Relaxed surfaces of NiCu3 (Cmmm)

Miller indices refer to the conventional cell with roughly a = 2.6 Å, b = 4.1 Å, c = 8.2 Å. A slab's termination, or an adsorbate's site, needn't be the most stable one. Unless it was free, the lattice is the bulk crystal's, which may come from another functional.

A (223) slab (30 Cu and 10 Ni atoms, net moment 5 μB), relaxed in r2SCAN with the first 16 atoms held:
40
Lattice="2.4453 0 0 0.62 17.7916 0 0 0 24.1905" pbc="T T F"
Cu 2.445 3.824 10.16
Cu 0.712 1.473 10.408
Ni 2.044 16.959 10.675
Cu 2.755 14.654 10.941
Cu 1.022 12.303 11.19
Cu 1.734 9.953 11.438
Ni 2.445 7.648 11.705
Cu 0.712 5.342 11.971
Cu 1.423 2.992 12.219
Cu 2.135 0.641 12.468
Ni 1.022 16.127 12.734
Cu 1.734 13.822 13.001
Cu 2.445 11.471 13.249
Cu 0.712 9.121 13.498
Ni 1.423 6.815 13.764
Cu 2.135 4.51 14.031
Cu 0.533 13.866 7.195
Cu 1.502 11.595 7.293
Ni 2.028 9.23 7.729
Cu 0.619 7.035 7.777
Cu 0.99 4.626 8.121
Cu 1.732 2.274 8.367
Cu 1.742 15.548 8.674
Ni 0.686 17.736 8.693
Cu 1.892 13.141 9.174
Cu 0.395 10.82 9.354
Ni 0.965 8.468 9.699
Cu 1.888 6.191 9.827
Cu 0.529 2.185 14.269
Cu 1.399 17.568 14.665
Ni 2.403 15.297 14.765
Cu 0.854 12.988 14.985
Cu 1.034 10.584 15.498
Cu 2.044 8.33 15.565
Ni 0.401 6.037 15.747
Cu 1.159 3.705 16.096
Cu 1.984 1.368 16.29
Cu 2.49 16.732 16.721
Ni 1.193 14.579 16.774
Cu 2.21 12.328 16.966

A (223) slab (30 Cu and 10 Ni atoms, net moment 4.8 μB), relaxed in r2SCAN with the first 16 atoms held:
40
Lattice="2.4453 0 0 0.62 17.7916 0 0 0 24.1725" pbc="T T F"
Cu 1.734 6.174 10.16
Cu 2.445 3.824 10.408
Cu 0.712 1.473 10.657
Ni 2.044 16.959 10.923
Cu 2.755 14.654 11.19
Cu 1.022 12.303 11.438
Cu 1.734 9.953 11.687
Ni 2.445 7.648 11.953
Cu 0.712 5.342 12.219
Cu 1.423 2.992 12.468
Cu 2.135 0.641 12.716
Ni 1.022 16.127 12.983
Cu 1.734 13.822 13.249
Cu 2.445 11.471 13.498
Cu 0.712 9.121 13.746
Ni 1.423 6.815 14.013
Cu 2.126 16.378 7.225
Cu 0.576 14.051 7.288
Cu 1.216 11.668 7.58
Ni 1.953 9.318 7.934
Cu 0.311 7.028 8.106
Cu 1.016 4.674 8.365
Cu 1.691 2.3 8.599
Ni 0.172 0.05 8.842
Cu 1.172 15.479 9.17
Cu 2.032 13.161 9.344
Cu 2.741 10.814 9.636
Ni 0.985 8.483 9.918
Cu 2.129 4.487 14.275
Cu 0.509 2.169 14.518
Cu 1.581 17.576 14.876
Ni 2.584 15.306 14.958
Cu 2.714 12.881 15.487
Cu 1.333 10.643 15.551
Cu 2.111 8.314 15.8
Ni 0.401 6.011 15.986
Cu 1.152 3.688 16.343
Cu 1.985 1.365 16.55
Ni 1.433 14.573 16.845
Cu 2.778 16.738 16.927

A (114) slab (21 Cu and 7 Ni atoms, net moment 3.2 μB), relaxed in r2SCAN with the first 10 atoms held:
28
Lattice="2.4453 0 0 -0.8035 12.1241 0 0 0 24.684" pbc="T T F"
Cu 1.022 4.434 10.831
Ni 0.62 10.496 10.831
Cu 0.712 0.572 11.569
Cu 0.31 6.667 11.604
Cu 0 2.806 12.342
Ni -0.402 8.868 12.342
Cu 1.734 5.039 13.115
Cu 1.332 11.068 13.08
Cu 1.423 1.177 13.853
Ni 1.022 7.239 13.853
Cu 1.618 11.717 7.002
Ni 1.247 1.549 7.864
Cu 0.613 7.695 7.959
Cu 0.374 10.06 8.419
Cu 0.331 3.75 8.54
Cu 1.89 5.973 9.222
Ni -0.724 12.1 9.345
Cu 1.673 8.4 10.009
Cu 1.753 2.196 10.096
Cu 0.692 3.415 14.588
Cu -0.031 9.335 14.675
Ni -0.08 5.635 15.339
Cu -0.248 11.762 15.462
Cu 2.114 1.861 16.144
Cu 1.268 7.675 16.265
Cu 1.028 10.041 16.725
Ni 1.198 4.062 16.82
Cu 0.024 6.018 17.682

A (113) slab (36 Cu and 12 Ni atoms, net moment 5.8 μB), relaxed in r2SCAN with the first 18 atoms held:
48
Lattice="2.4453 0 0 -1.2052 21.2083 0 0 0 24.5077" pbc="T T F"
Cu 0.31 6.925 10.526
Cu 0.93 17.529 10.526
Ni -0.402 9.208 10.943
Ni 0.218 19.812 10.943
Cu 0.712 0.887 11.36
Cu 1.332 11.491 11.36
Cu 0 3.208 11.807
Cu 0.62 13.812 11.807
Cu 1.734 5.528 12.254
Cu -0.092 16.133 12.254
Ni 1.022 7.812 12.671
Ni -0.803 18.416 12.671
Cu 0.31 10.095 13.088
Cu 0.93 20.699 13.088
Cu 1.423 1.812 13.535
Cu -0.402 12.416 13.535
Cu 0.712 4.132 13.982
Cu 1.332 14.736 13.982
Cu 0.285 20.668 7.275
Ni 0.338 1.632 7.548
Ni 1.645 11.905 7.705
Cu 1.502 3.826 7.76
Cu 1.13 14.319 7.908
Cu 0.133 6.015 8.258
Cu 0.227 16.606 8.349
Cu -0.739 18.88 8.682
Cu 1.472 8.244 8.763
Ni 0.532 10.473 9.189
Ni -1.073 21.201 9.297
Cu 1.656 2.269 9.632
Cu 0.108 12.908 9.631
Cu 1.116 4.636 10.053
Cu -0.773 15.212 10.087
Ni -0.021 6.458 14.362
Ni 0.589 17.01 14.387
Cu 1.549 8.712 14.809
Cu -0.087 19.285 14.841
Cu 0.296 0.381 15.213
Cu 1.154 11.137 15.388
Cu 0.245 13.435 15.726
Cu 0.313 2.75 15.931
Ni 1.693 4.973 16.035
Ni -0.683 15.732 16.101
Cu 0.782 7.161 16.529
Cu 0.512 17.798 16.701
Cu 0.023 9.478 16.832
Cu -0.883 19.969 17.073
Cu 1.532 0.965 17.24

A (132) slab (27 Cu and 9 Ni atoms, net moment 4.3 μB), relaxed in r2SCAN with the first 12 atoms held:
36
Lattice="4.4612 0 0 -0.2202 8.6001 0 0 0 23.4962" pbc="T T F"
Ni 0 0 10.58
Cu 3.291 2.127 10.573
Cu 2.121 4.3 10.58
Cu 0.95 6.473 10.587
Cu 1.17 1.782 11.741
Cu 0 3.955 11.748
Ni 2.121 8.255 11.748
Cu 3.291 6.128 11.755
Cu 3.511 1.437 12.909
Cu 2.341 3.61 12.916
Cu 1.17 5.783 12.923
Ni 0 7.91 12.916
Cu 0.745 3.074 7.167
Cu 4.052 5.257 7.156
Cu 2.881 7.427 7.169
Ni 1.892 0.925 7.304
Cu 3.027 2.92 8.143
Cu 1.861 5.08 8.139
Ni 4.168 0.762 8.247
Cu 0.69 7.244 8.161
Cu 0.978 2.43 9.437
Cu 4.268 4.596 9.425
Cu 3.095 6.755 9.435
Ni 2.146 0.277 9.495
Ni 2.315 7.634 14.001
Cu 1.366 1.156 14.061
Cu 0.193 3.314 14.071
Cu 3.484 5.48 14.059
Ni 0.293 7.149 15.25
Cu 3.771 0.667 15.335
Cu 2.601 2.83 15.357
Cu 1.434 4.991 15.353
Ni 2.57 6.985 16.192
Cu 1.58 0.483 16.327
Cu 0.409 2.653 16.34
Cu 3.717 4.837 16.329

A (111) slab (15 Cu and 5 Ni atoms, net moment 2.2 μB), relaxed in r2SCAN with the first 8 atoms held:
20
Lattice="2.4453 0 0 1.0218 8.542 0 0 0 24.323" pbc="T T F"
Cu 1.423 3.404 10.288
Cu 2.135 1.101 10.818
Ni 1.423 7.386 11.36
Cu 2.135 5.13 11.903
Cu 0.402 2.827 12.433
Cu 1.113 0.523 12.963
Ni 2.847 6.809 13.505
Cu 1.113 4.552 14.048
Ni 3.395 8.454 7.332
Cu 1.958 6.269 7.553
Cu 2.494 3.961 8.163
Cu 1.089 1.748 8.498
Ni 2.281 7.959 9.294
Cu 0.807 5.722 9.701
Cu 1.835 2.255 14.623
Cu 1.269 8.497 15.063
Ni 1.67 6.184 15.677
Cu 2.628 3.978 16.207
Cu 0.816 1.617 16.755
Cu 2.76 7.853 17.101

A (113) slab (36 Cu and 12 Ni atoms, net moment 5.8 μB), relaxed in r2SCAN with the first 18 atoms held:
48
Lattice="2.4453 0 0 -1.2052 21.2083 0 0 0 24.5077" pbc="T T F"
Cu 1.022 4.604 10.526
Cu -0.803 15.208 10.526
Cu 0.31 6.925 10.973
Cu 0.93 17.529 10.973
Ni -0.402 9.208 11.39
Ni 0.218 19.812 11.39
Cu 0.712 0.887 11.807
Cu 1.332 11.491 11.807
Cu 0 3.208 12.254
Cu 0.62 13.812 12.254
Cu 1.734 5.528 12.701
Cu -0.092 16.133 12.701
Ni 1.022 7.812 13.118
Ni -0.803 18.416 13.118
Cu 0.31 10.095 13.535
Cu 0.93 20.699 13.535
Cu 1.423 1.812 13.982
Cu -0.402 12.416 13.982
Cu 1.169 18.036 7.216
Cu 1.174 20.45 7.412
Cu 0.065 9.754 7.597
Ni 1.217 1.304 8.006
Ni 1.592 11.935 8.032
Cu 0.329 3.593 8.368
Cu 0.921 14.28 8.357
Cu -0.004 16.528 8.719
Cu -0.33 5.953 8.794
Cu -0.114 19 9.147
Cu 1.31 8.243 9.173
Ni 0.672 10.556 9.716
Ni -1.151 21.19 9.7
Cu 1.742 2.281 10.117
Cu -0.047 12.886 10.084
Cu 0.667 4.134 14.424
Cu 1.323 14.739 14.39
Ni -0.052 6.463 14.792
Ni 0.566 17.038 14.808
Cu 1.756 8.777 15.335
Cu -0.472 19.228 15.36
Cu 0.95 11.066 15.714
Cu 0.625 0.491 15.789
Cu 0.291 13.427 16.139
Cu 2.144 2.74 16.151
Ni 1.473 5.085 16.476
Ni -0.597 15.716 16.502
Cu 0.555 7.266 16.91
Cu 0.686 17.778 17.096
Cu 0.691 20.192 17.292

A (041) slab (30 Cu and 10 Ni atoms, net moment 4.7 μB), relaxed in r2SCAN with the first 16 atoms held:
40
Lattice="2.6385 0 0 -1.3192 16.6241 0 0 0 24.1026" pbc="T T F"
Ni 1.319 7.93 10.134
Cu 0 9.952 10.387
Cu 1.319 12.022 10.645
Cu 0 14.092 10.904
Ni 1.319 16.114 11.156
Cu 1.319 1.512 11.408
Cu 0 3.582 11.667
Cu 1.319 5.652 11.925
Ni 0 7.675 12.177
Cu 1.319 9.697 12.43
Cu 0 11.767 12.688
Cu 1.319 13.837 12.947
Ni 0 15.859 13.199
Cu 0 1.257 13.451
Cu 1.319 3.327 13.71
Cu 0 5.397 13.968
Ni 1.319 15.82 7.2
Cu 1.319 1.232 7.265
Cu 0 3.333 7.534
Cu 1.319 5.461 7.814
Ni 0 7.559 8.151
Cu 1.319 9.644 8.295
Cu 0 11.749 8.556
Cu 1.319 13.861 8.757
Ni 0 15.953 9.132
Cu 0 1.444 9.34
Cu 1.319 3.608 9.595
Cu 0 5.78 9.886
Ni 1.319 7.56 14.204
Cu 0 9.685 14.481
Cu 1.319 11.825 14.762
Cu 0 13.984 14.991
Ni 1.319 16.068 15.239
Cu 1.319 1.523 15.544
Cu 0 3.654 15.798
Cu 1.319 5.799 16.029
Ni 0 7.889 16.197
Cu 1.319 9.997 16.554
Cu 0 12.138 16.83
Cu 1.319 14.253 16.983

A (113) slab (18 Cu and 6 Ni atoms, net moment 2.9 μB), relaxed in r2SCAN with the first 10 atoms held:
24
Lattice="2.4453 0 0 0.62 10.6041 0 0 0 24.0606" pbc="T T F"
Cu 1.022 4.604 10.079
Cu 2.755 6.925 10.526
Ni 2.044 9.208 10.943
Cu 0.712 0.887 11.36
Cu 2.445 3.208 11.807
Cu 1.734 5.528 12.254
Ni 1.022 7.812 12.671
Cu 2.755 10.095 13.088
Cu 1.423 1.812 13.535
Cu 0.712 4.132 13.982
Cu 2.532 9.757 7.138
Ni 0.98 1.321 7.589
Cu 0.332 3.668 7.918
Cu 2.077 5.982 8.349
Cu 1.309 8.266 8.73
Ni 0.65 10.565 9.271
Cu 1.777 2.285 9.639
Ni 2.414 6.445 14.359
Cu 1.393 8.652 14.898
Cu 0.564 0.53 15.35
Cu 2.113 2.8 15.716
Ni 1.324 5.129 16.059
Cu 2.65 7.206 16.632
Cu 2.464 9.611 16.842

A (111) slab (30 Cu and 10 Ni atoms, net moment 4.5 μB), relaxed in r2SCAN with the first 14 atoms held:
40
Lattice="2.4453 0 0 -0.4017 17.084 0 0 0 24.8655" pbc="T T F"
Cu 2.135 1.101 10.818
Cu 0.712 9.643 10.818
Ni 1.423 7.386 11.36
Ni 0 15.928 11.36
Cu 2.135 5.13 11.903
Cu 0.712 13.672 11.903
Cu 0.402 2.827 12.433
Cu 1.423 11.369 12.433
Cu 1.113 0.523 12.963
Cu 2.135 9.065 12.963
Ni 0.402 6.809 13.505
Ni 1.423 15.351 13.505
Cu 1.113 4.552 14.048
Cu 2.135 13.094 14.048
Ni 1.993 17.012 7.338
Cu 0.626 14.843 7.532
Cu 1.543 6.317 7.77
Cu 0.027 4.014 8.122
Cu 0.904 12.489 8.182
Cu 1.09 1.782 8.48
Cu 1.694 10.179 8.657
Ni 0.199 7.995 9.182
Ni 0.862 16.516 9.297
Cu 1.858 14.26 9.668
Cu 0.563 5.694 9.806
Cu 1.403 3.41 10.274
Cu -0.091 11.923 10.286
Cu 1.846 2.243 14.591
Cu 0.493 10.815 14.58
Cu -0.161 17.043 15.06
Cu 0.989 8.477 15.197
Ni 1.985 6.221 15.568
Ni 0.202 14.743 15.683
Cu 1.153 12.559 16.208
Cu 2.158 3.871 16.386
Cu 0.776 1.639 16.744
Cu 1.943 10.249 16.684
Cu 1.304 16.42 17.096
Cu 2.221 7.894 17.334
Ni 0.854 5.725 17.528

A (152) slab (42 Cu and 14 Ni atoms, net moment 5.8 μB), relaxed in r2SCAN with the first 24 atoms held:
56
Lattice="6.9101 0 0 1.8728 8.3966 0 0 0 24.188" pbc="T T F"
Ni 0 0 10.163
Cu 5.651 2.076 10.168
Cu 4.391 4.198 10.163
Cu 3.132 6.321 10.159
Ni 4.391 0.147 10.936
Cu 3.132 2.223 10.94
Cu 1.873 4.345 10.936
Cu 7.523 6.468 10.931
Ni 1.873 0.294 11.708
Cu 0.613 2.37 11.712
Cu 6.264 4.493 11.708
Cu 5.005 6.615 11.703
Ni 6.264 0.442 12.48
Cu 5.005 2.517 12.485
Cu 3.746 4.64 12.48
Cu 2.486 6.763 12.476
Cu 6.878 6.91 13.248
Ni 3.746 0.589 13.252
Cu 2.486 2.664 13.257
Cu 1.227 4.787 13.252
Ni 1.227 0.736 14.025
Cu 6.878 2.812 14.029
Cu 5.618 4.934 14.025
Cu 4.359 7.057 14.02
Cu 1.839 1.602 7.186
Cu 7.485 3.719 7.171
Cu 6.241 5.857 7.189
Ni 4.973 7.933 7.302
Cu 6.305 1.627 7.828
Cu 5.052 3.757 7.822
Cu 3.79 5.866 7.823
Ni 2.568 7.967 7.957
Cu 3.87 1.701 8.526
Cu 2.605 3.808 8.512
Cu 1.352 5.932 8.511
Ni 7.002 8.023 8.613
Cu 1.237 1.982 9.429
Cu 6.891 4.099 9.415
Cu 5.628 6.213 9.429
Ni 4.377 8.307 9.471
Ni 5.633 0.826 14.717
Cu 4.382 2.92 14.759
Cu 3.118 5.034 14.773
Cu 1.863 7.151 14.759
Ni 3.008 1.11 15.575
Cu 1.748 3.201 15.677
Cu 7.404 5.324 15.676
Cu 6.14 7.432 15.662
Ni 0.532 1.166 16.231
Cu 6.22 3.266 16.365
Cu 4.958 5.376 16.366
Cu 3.704 7.506 16.36
Ni 5.037 1.2 16.886
Cu 3.769 3.275 16.999
Cu 2.525 5.413 17.017
Cu 8.171 7.531 17.002

A (023) slab (21 Cu and 7 Ni atoms, net moment 3 μB), relaxed in r2SCAN with the first 10 atoms held:
28
Lattice="2.6385 0 0 -1.3192 10.3044 0 0 0 25.2495" pbc="T T F"
Cu 1.319 4.535 10.764
Cu 1.319 1.631 11.161
Ni 0 9.07 11.588
Cu 0 6.205 12.014
Cu 0 3.301 12.412
Cu 0 0.397 12.809
Ni 1.319 7.836 13.236
Cu 1.319 4.971 13.662
Cu 1.319 2.067 14.06
Cu 0 9.467 14.457
Cu 1.319 9.817 7.199
Cu 1.319 7.025 7.437
Cu 1.319 4.126 7.88
Ni 1.319 1.21 8.337
Cu 0 8.588 8.766
Cu 0 5.794 9.075
Cu 0 2.879 9.492
Ni 1.319 10.297 9.927
Cu 1.319 7.412 10.42
Ni 0 6.688 14.808
Cu 0 3.641 15.392
Cu 0 0.834 15.74
Cu 1.319 8.246 16.165
Ni 1.319 5.462 16.365
Cu 1.319 2.358 17.151
Cu 0 9.908 17.373
Cu 0 6.95 17.748
Ni 0 4.285 17.908
